Relaxed structures: amorphous Hf78La12Lu10 oxide

A learned potential made each cell by melting and quenching, and DFT then relaxed it at 0 K.

A cell of the glass, with its volume free (Hf27La4Lu4O66), relaxed in r2SCAN+rVV10:
101
Lattice="11.1044 0 0 0 11.1044 0 0 0 11.1044" pbc="T T T"
Hf 3.884 6.184 0.018
Hf 4.741 10.039 0.219
O 8.761 3.222 0.605
La 6.809 4.498 0.737
O 2.441 1.995 0.801
Hf 0.95 0.648 0.878
O 0.859 7.927 0.868
O 3.947 8.071 0.855
Hf 8.507 9.953 0.931
O 2.707 10.348 0.94
O 10.8 5.354 1.098
O 6.635 6.882 1.187
O 5.25 2.858 1.315
O 10.345 10.508 1.53
O 9.532 7.901 1.805
O 5.016 0.003 1.9
O 4.231 5.545 1.943
Hf 9.874 4.039 2.131
Hf 3.655 3.525 2.279
O 10.917 2.045 2.357
O 7.349 9.179 2.429
O 8.165 0.529 2.548
O 1.736 4.053 2.509
Hf 0.265 8.811 2.625
O 8.307 5.133 2.666
Hf 7.806 7.174 2.867
Hf 4.25 7.392 2.874
O 1.163 10.791 2.913
Hf 3.267 10.652 3.046
O 2.405 8.576 3.108
Hf 6.552 10.781 3.346
Hf 9.967 0.553 3.539
O 2.929 1.735 3.508
O 4.851 9.254 3.528
O 6.003 6.816 3.742
Hf 1.116 2.92 4.002
O 4.668 3.781 4.109
O 10.539 4.02 4.057
O 9.992 9.732 4.081
O 0.297 7.547 4.242
O 3.34 6.507 4.43
O 4.938 0.467 4.503
O 8.611 7.139 4.756
O 0.403 1.193 4.92
O 8.923 1.343 5.137
O 6.984 9.962 5.128
Hf 4.206 2.187 5.25
Hf 2.047 7.859 5.167
O 2.969 9.834 5.199
Lu 5.27 5.613 5.349
O 2.362 3.362 5.595
Hf 5.129 9.572 5.628
La 9.34 5.08 5.705
Hf 9.823 8.429 5.691
Hf 1.477 10.967 6.049
O 7.163 4.697 6.129
O 5.017 7.717 6.182
O 0.528 9.241 6.222
O 2.986 1.129 6.594
O 5.43 2.401 6.819
O 10.854 3.402 6.81
O 10.637 6.73 6.794
Hf 9.675 1.793 6.896
O 2.444 7.197 7.038
O 9.126 9.299 7.318
Hf 1.655 2.796 7.402
O 5.143 10.527 7.38
O 0.395 0.998 7.465
O 4.966 5.196 7.506
Hf 6.397 3.774 7.779
O 1.968 10.213 7.956
O 8.41 2.926 8.15
Hf 0.958 6.419 8.214
Lu 4.471 7.182 8.163
Hf 3.587 0.101 8.437
O 1.747 4.505 8.364
O 9.26 0.563 8.506
Lu 10.867 10.074 8.502
La 7.275 10.237 8.536
O 6.487 8.088 8.571
O 2.797 1.972 8.981
O 0.362 8.104 9.354
O 3.735 9.358 9.61
O 10.95 5.607 9.685
O 2.607 6.879 9.749
O 6.197 3.327 9.761
O 4.945 0.445 10.003
O 5.474 6.176 10.045
Hf 8.945 2.005 10.075
Hf 7.113 7.472 10.376
O 8.958 8.69 10.424
O 0.8 10.502 10.383
Lu 4.35 2.432 10.517
O 8.47 6.048 10.532
O 10.878 1.899 10.595
Hf 1.952 8.838 10.553
La 1.08 3.906 10.732
O 8.096 0.412 10.794
Hf 10.244 6.996 10.961
O 6.584 9.391 10.989
O 3.319 4.288 11.064

A cell of the glass, with its volume free (Hf27La5Lu3O66), relaxed in r2SCAN+rVV10:
101
Lattice="10.9514 0 0 0 10.9514 0 0 0 10.9514" pbc="T T T"
O 8.501 10.865 0.319
Hf 7.245 1.707 0.416
Lu 2.272 5.065 0.402
O 3.948 3.703 0.63
O 6.317 8.918 0.702
O 9.29 2.438 0.825
O 0.835 3.383 0.861
Lu 7.614 7.058 0.857
O 0.218 0.321 0.961
Hf 1.972 10.096 1.001
O 5.486 0.94 1.369
O 9.412 8.037 1.381
O 6.905 3.461 1.516
Hf 5.278 4.814 1.626
O 9.229 5.099 1.635
O 3.898 6.334 1.598
O 2.656 1.072 1.772
O 1.346 6.411 1.881
O 3.743 9.14 1.901
Hf 0.765 1.917 2.298
Hf 5.479 10.065 2.282
O 6.662 6.183 2.552
Hf 8.551 3.331 2.73
Lu 10.448 6.703 2.68
O 1.349 9.032 2.675
La 9.349 10.038 2.671
O 8.024 1.315 2.81
Hf 2.724 7.355 3.031
O 4.559 3.811 3.207
O 6.941 9.036 3.219
Hf 3.922 1.862 3.276
O 10.437 3.061 3.439
O 0.176 0.38 3.581
O 2.033 2.785 3.675
O 5.509 0.549 3.872
O 4.472 7.589 4.125
O 2.388 5.492 4.164
Hf 6.437 7.333 4.207
O 10.289 8.145 4.359
O 2.957 0.297 4.451
O 10.586 5.475 4.509
O 7.735 3.263 4.64
Hf 1.357 10.041 4.572
Hf 7.379 1.139 4.81
Hf 0.804 3.929 4.866
O 5.738 5.41 5.002
O 2.237 8.225 4.968
O 8.566 10.519 4.992
Hf 3.876 4.593 5.101
O 4.236 2.6 5.269
O 8.048 6.609 5.272
Hf 10.053 6.847 5.912
Hf 7.315 4.816 6.012
O 5.956 8.217 6.093
Hf 3.858 8.03 6.188
O 6.162 0.704 6.322
Hf 4.106 0.846 6.257
O 0.352 10.118 6.334
O 2.174 4.105 6.441
O 10.875 2.949 6.531
O 3.873 5.993 6.674
O 8.616 1.414 6.785
O 9.178 4.958 6.832
O 3.762 9.91 6.772
Hf 9.377 10.372 6.867
O 2.262 1.171 7.037
O 9.154 8.277 7.16
O 0.479 6.513 7.405
O 7.064 3.376 7.524
O 6.677 5.96 7.73
Hf 7.124 7.946 7.657
Hf 9.22 3.153 7.757
O 2.732 7.892 7.94
Hf 1.41 2.663 7.965
Hf 2.344 5.821 7.977
O 7.612 10.162 8.036
O 4.652 1.599 8.107
Hf 6.683 1.316 8.181
La 1.905 10.122 8.34
O 10.245 10.433 8.855
O 5.803 8.565 8.97
O 2.387 3.955 9.06
O 10.617 2.947 9.216
Hf 6.682 4.66 9.298
O 8.424 1.729 9.364
O 1.337 1.197 9.534
La 10.537 7.707 9.506
O 8.591 4.571 9.581
O 8.192 7.838 9.732
O 3.125 6.199 9.785
O 6.178 0.394 9.968
O 6.16 2.856 9.97
Hf 7.319 9.721 10.054
Hf 10.275 0.988 10.182
O 0.293 5.706 10.323
La 3.896 1.724 10.355
O 3.345 10.341 10.438
La 4.173 8.013 10.466
O 1.238 8.866 10.566
O 6.091 5.808 10.798
Hf 10.128 4.218 10.933

A cell of the glass, with its volume free (Hf27La4Lu4O66), relaxed in r2SCAN+rVV10:
101
Lattice="11.1363 0 0 0 11.1363 0 0 0 11.1363" pbc="T T T"
O 10.977 5.447 0.224
O 5.49 10.565 0.239
O 9.292 10.565 0.429
O 7.341 1.217 0.629
O 7.907 5.87 0.618
Hf 9.361 1.532 0.665
Hf 5.483 1.974 0.736
O 7.251 8.654 0.685
Hf 2.354 10.602 0.718
O 0.501 10.112 0.771
O 2.754 2.846 0.91
Hf 0.82 3.764 0.866
O 9.99 8.248 1.045
Hf 5.212 8.518 1.032
O 9.757 3.442 1.068
O 5.068 6.564 1.061
O 3.193 8.937 1.214
O 5.8 3.743 1.479
Hf 8.381 7.292 1.947
La 1.142 7.409 1.86
O 1.397 5.152 2.258
Hf 9.991 10.035 2.319
O 9.869 0.936 2.532
O 4.737 1.329 2.513
O 0.852 2.655 2.629
O 2.398 0.068 2.664
Hf 2.84 2.136 2.814
Lu 5.201 5.311 2.933
O 5.544 9.127 2.993
O 9.916 6.79 3.225
O 8.462 9.158 3.226
O 6.928 6.899 3.292
O 3.451 6.598 3.43
O 0.307 9.209 3.452
O 3.499 3.792 3.637
Lu 4.6 10.777 3.862
Hf 10.918 2.145 4.225
Hf 1.979 5 4.185
Hf 6.879 8.495 4.545
O 9.427 3.238 4.727
O 6.087 4.654 4.676
O 1.222 6.89 4.704
O 3.069 9.449 4.659
O 1.912 1.412 4.793
Hf 1.316 10.477 4.793
O 10.587 0.278 4.935
Hf 10.463 7.592 4.957
La 7.153 3.003 5.086
Hf 3.409 7.534 5.172
O 6.333 10.373 5.242
O 0.801 3.754 5.268
O 4.556 1.167 5.611
O 3.269 5.504 5.753
O 5.341 7.701 5.798
O 8.542 8.568 5.906
O 0.267 9.178 6.114
O 9.852 6.29 6.283
Hf 2.884 1.592 6.736
Lu 10.287 4.247 6.699
La 9.426 10.698 6.837
O 2.018 10.866 6.752
Hf 5.738 0.15 6.977
O 7.413 1.284 7.01
O 8.142 3.966 7.064
O 10.072 1.818 7.279
O 2.796 7.704 7.268
Hf 2.826 5.234 7.604
O 4.727 9.638 7.603
O 3.362 3.364 7.718
O 0.873 5.321 7.762
Lu 8.737 7.384 7.891
Hf 1.525 9.24 7.906
Hf 5.034 7.679 8.058
O 4.218 0.95 8.185
Hf 8.243 2.574 8.425
O 6.771 6.878 8.4
O 1.724 1.745 8.511
O 11.085 8.029 8.528
O 4.165 5.997 8.827
O 11.08 10.594 8.811
O 6.478 10.911 8.959
Hf 11.006 1.513 9.089
O 10.072 3.469 9.147
O 9.601 6.075 9.322
O 8.726 9.148 9.342
Hf 0.452 6.153 9.57
O 2.474 9.885 9.604
Hf 4.454 10.478 9.552
O 8.994 1.059 9.713
Hf 3.019 2.65 9.847
O 7.553 3.664 9.978
O 4.975 8.477 9.953
O 1.85 4.353 10.125
O 4.923 3.016 10.172
Hf 10.565 9.134 10.342
La 5.788 5.26 10.472
Hf 7.48 10.345 10.625
Hf 9.113 4.699 10.739
O 1.011 7.725 10.682
O 3.514 0.839 10.818
O 0.267 1.812 11.059

A cell of the glass, with its volume free (Hf28La3Lu3O65), relaxed in r2SCAN+rVV10:
99
Lattice="10.7982 0 0 0 10.7982 0 0 0 10.7982" pbc="T T T"
Hf 0.066 2.578 0.322
O 10.435 8.998 0.3
O 4.822 9.776 0.266
O 9.481 6.258 0.412
O 2.117 2.346 0.606
O 3.662 4.486 0.698
O 0.62 4.67 0.794
O 6.605 2.311 0.856
O 1.953 10.315 0.913
O 9.445 1.214 1.014
O 6.685 7.505 0.999
Hf 8.775 8.028 1.116
Hf 3.501 0.69 1.243
Hf 5.154 5.84 1.429
O 1.572 7.599 1.572
Hf 7.885 1.758 2.187
Hf 10.006 5.15 2.178
Hf 0.731 9.354 2.17
Hf 2.428 3.684 2.27
Lu 5.709 9.098 2.277
O 0.457 2.798 2.444
O 4.263 7.493 2.38
O 8.747 3.636 2.56
O 9.539 9.372 2.6
O 3.607 2.151 2.698
O 9.045 6.814 2.754
O 4.203 10.448 2.841
O 7.013 0.057 2.881
O 3.727 5.108 3.102
O 6.247 5.616 3.211
Hf 2.528 6.919 3.222
O 0.973 5.499 3.288
O 1.171 0.076 3.514
O 7.33 8.414 3.561
O 6.778 2.533 3.829
O 9.173 1.259 4.024
O 1.616 8.503 3.984
Hf 0.395 1.765 4.134
Hf 8.45 9.989 4.215
Hf 7.714 6.596 4.291
La 5.177 0.999 4.395
O 1.839 3.379 4.424
O 9.373 5.176 4.501
Hf 8.347 3.346 4.741
Hf 4.885 5.394 4.869
Hf 0.473 4.967 5.225
O 3.064 6.363 5.246
O 4.538 3.284 5.391
O 5.801 7.19 5.359
O 10.141 9.704 5.367
Hf 1.821 9.895 5.421
O 10.318 3.084 5.538
O 7.086 4.801 5.606
O 6.849 10.031 5.641
O 3.847 9.775 5.726
O 1.659 1.151 5.81
O 8.569 7.405 6.018
Hf 2.739 2.84 6.209
O 0.489 6.64 6.27
O 7.827 2.366 6.485
Hf 5.229 8.635 6.613
O 1.73 4.411 6.804
O 4.898 5.139 6.939
O 5.386 1.384 7.012
Hf 6.015 3.368 7.019
Hf 10.178 8.473 7.005
O 1.338 8.886 7.031
Hf 2.351 6.386 7.333
Lu 7.409 0.338 7.414
Hf 8.186 6.161 7.573
O 3.938 7.586 7.754
La 10.088 2.571 7.927
O 9.76 4.864 7.855
O 9.237 10.069 7.941
O 2.975 2.159 8.081
O 7.164 4.567 8.313
O 5.798 9.854 8.309
O 6.54 7.223 8.393
O 9.411 7.277 8.604
Hf 4.277 0.628 8.66
O 2.935 10.14 8.826
O 3.23 5.181 8.857
O 5.209 3.409 8.961
Hf 5.206 5.638 8.952
O 1.218 6.77 9.006
O 7.883 1.602 9.101
O 0.971 3.715 9.382
O 0.109 1.269 9.592
Hf 10.618 5.49 9.67
Hf 3.044 3.377 9.801
Hf 6.06 8.557 10.029
Hf 7.217 3.297 10.092
Lu 9.433 10.623 10.067
La 2.486 8.421 10.196
O 9.242 3.683 10.278
O 4.234 1.571 10.376
O 4.615 7.047 10.4
O 6.28 5.046 10.729
O 7.737 9.425 10.699

A cell of the glass, with its volume free (Hf27La5Lu3O66), relaxed in r2SCAN+rVV10:
101
Lattice="10.9009 0 0 0 10.9009 0 0 0 10.9009" pbc="T T T"
O 1.395 9.476 0.181
Hf 0.347 2.442 0.264
O 6.707 10.147 0.346
Hf 10.627 5.625 0.51
O 3.798 7.974 0.642
O 6.353 7.338 0.657
Hf 3.449 2.983 0.932
Hf 4.713 5.993 0.907
O 1.273 6.821 0.938
O 9.338 7.243 1.167
O 9.408 9.904 1.266
O 7.561 1.73 1.402
O 10.237 3.985 1.607
O 6.121 4.752 1.701
O 10.623 1.32 1.827
O 3.234 4.835 1.75
Hf 7.531 10.606 2.122
O 4.76 2.222 2.232
O 1.754 2.828 2.171
Hf 9.075 2.515 2.531
La 7.545 6.418 2.793
O 4.898 6.804 2.801
La 3.09 8.584 2.808
Hf 10.033 8.655 2.819
O 5.808 10.355 3.143
O 2.595 10.897 3.066
Hf 5.942 3.491 3.305
O 8.027 8.864 3.256
O 0.963 8.165 3.424
Hf 1.049 1.165 3.533
O 7.941 3.984 3.54
O 8.21 0.91 3.613
Hf 2.433 4.297 3.615
O 10.458 10.393 3.847
Lu 4.39 0.812 3.944
O 9.73 6.815 3.946
O 4.511 4.519 4.243
O 10.225 2.288 4.275
O 0.662 4.751 4.389
O 2.621 6.338 4.41
O 2.653 2.447 4.453
O 4.475 8.556 4.718
O 5.963 2.223 4.854
Hf 4.6 6.535 4.916
Hf 0.648 6.781 4.884
Lu 6.569 9.114 4.873
O 6.662 6.816 5.024
Hf 9.353 0.586 5.265
O 1.04 0.67 5.575
La 9.347 4.257 5.57
O 7.457 10.805 5.996
O 4.532 0.47 6.074
O 0.059 8.381 6.102
O 8.642 2.113 6.448
O 2.613 8.9 6.433
Hf 6.36 1.678 6.79
La 2.738 2.226 6.793
O 0.092 5.917 6.799
O 8.404 8.118 6.781
Hf 1.021 10.004 6.85
O 7.45 4.828 6.863
O 4.834 6.093 6.94
O 5.87 8.687 6.896
Hf 4.199 9.711 7.217
O 9.937 10.795 7.21
Hf 6.841 6.761 7.251
O 4.926 2.966 7.614
O 2.602 4.48 7.698
Hf 10.159 7.569 7.805
O 0.706 2.55 7.92
O 9.718 3.985 7.946
O 2.544 0.169 7.975
Lu 7.706 9.802 7.997
O 5.888 0.176 8.282
Hf 9.683 1.765 8.372
Hf 0.748 4.577 8.37
O 7.41 2.464 8.543
Hf 4.457 4.794 8.531
O 8.572 6.382 8.48
O 0.672 8.981 8.705
Hf 8.029 4.37 8.904
O 6.307 5.555 9.174
O 6.572 8.221 9.162
O 3.589 9.001 9.164
O 0.361 6.467 9.399
O 8.693 0.244 9.496
O 9.164 8.562 9.458
O 0.332 0.746 9.809
O 3.519 6.124 9.889
Hf 2.436 10.821 9.973
O 9.535 2.737 10.156
Hf 2.06 7.601 10.189
La 6.288 1.435 10.327
Hf 7.96 7.156 10.341
O 4.615 3.703 10.4
O 0.975 4.243 10.396
Hf 10.21 10.011 10.353
Hf 5.23 9.003 10.513
O 2.329 1.832 10.672
O 8.668 5.271 10.667
O 4.276 10.894 10.781

A cell of the glass, with its volume free (Hf27La4Lu4O66), relaxed in r2SCAN+rVV10:
101
Lattice="10.9272 0 0 0 10.9272 0 0 0 10.9272" pbc="T T T"
O 5.515 8.596 0.171
O 10.761 9.104 0.241
Hf 6.934 1.7 0.417
O 7.328 5.891 0.433
Hf 10.249 6.905 0.425
O 10.687 0.75 0.506
O 8.118 8.85 0.504
O 3.127 5.767 0.984
O 5.125 0.814 1.082
O 3.904 3.189 1.144
O 8.031 0.295 1.408
O 2.109 8.751 1.429
La 5.349 5.346 1.558
O 0.717 6.085 1.553
O 2.301 0.6 1.827
O 6.537 3.119 1.807
Hf 2.213 4.106 1.809
Lu 4.245 9.661 1.792
Hf 0.712 10.258 1.821
O 0.335 3.339 1.914
O 9.32 7.492 2.235
Hf 2.224 7.058 2.542
Hf 8.134 9.356 2.63
Hf 4.755 2.118 2.701
O 8.85 4.474 2.77
O 4.189 7.551 2.962
O 6.113 9.351 2.974
O 9.955 10.188 2.984
O 6.716 6.227 3.18
O 2.933 2.661 3.506
O 5.18 4.074 3.649
O 2.33 5.22 3.612
O 4.212 0.266 3.704
Hf 10.476 3.518 3.746
Hf 7.27 3.598 3.745
O 0.332 1.51 3.778
Hf 8.751 6.31 3.77
O 1.453 9.946 3.8
O 6.289 1.834 4.037
Hf 2.227 0.827 4.104
O 1.213 7.463 4.241
Hf 5.807 7.714 4.218
O 8.885 2.426 4.34
O 7.92 8.076 4.417
O 7.875 10.633 4.428
O 10.363 5.418 4.592
Hf 9.69 0.558 4.673
Hf 5.921 0.174 5.087
O 7.749 4.948 5.159
O 0.995 3.663 5.341
Hf 1.257 5.806 5.467
La 3.962 3.861 5.638
Hf 1.174 8.961 5.714
O 5.679 9.162 5.744
O 3.061 8.406 5.926
O 10.234 10.006 6.017
O 1.878 0.286 6.074
O 5.596 6.631 6.078
O 4.595 1.387 6.278
O 10.345 1.543 6.452
O 0.286 7.236 6.581
O 2.914 5.622 6.694
O 7.042 0.481 6.764
La 8.015 9.227 6.765
O 5.929 3.79 6.941
Hf 7.08 5.462 7.005
O 8.522 6.979 6.954
Hf 0.561 3.044 7.235
Hf 4.42 7.972 7.214
Hf 3.176 0.734 7.596
O 2.483 2.74 7.592
O 0.521 4.935 7.751
O 1.081 9.341 7.795
Hf 0.009 0.137 7.87
Lu 6.205 1.975 7.996
O 4.11 9.89 7.973
O 8.733 4.667 8.113
Hf 10.082 6.396 8.107
O 6.288 8.62 8.535
O 9.375 10.282 8.746
O 10.742 2.131 8.92
O 3.419 7.465 8.92
O 6.521 5.898 8.963
O 1.767 0.433 9.101
O 4.518 1.225 9.15
La 2.436 5.401 9.192
O 0.689 6.961 9.648
O 8.987 7.201 9.632
Lu 1.922 8.907 9.71
Hf 5.272 10.095 9.657
O 7.024 0.272 9.818
O 6.508 3.125 9.841
Hf 7.994 4.514 10.009
Hf 7.014 7.538 10.166
O 9.991 4.882 10.595
O 1.763 3.384 10.691
O 3.507 10.152 10.662
Hf 9.12 10.433 10.73
Lu 3.054 1.426 10.811
O 8.691 2.678 10.907
Hf 10.687 2.806 10.871
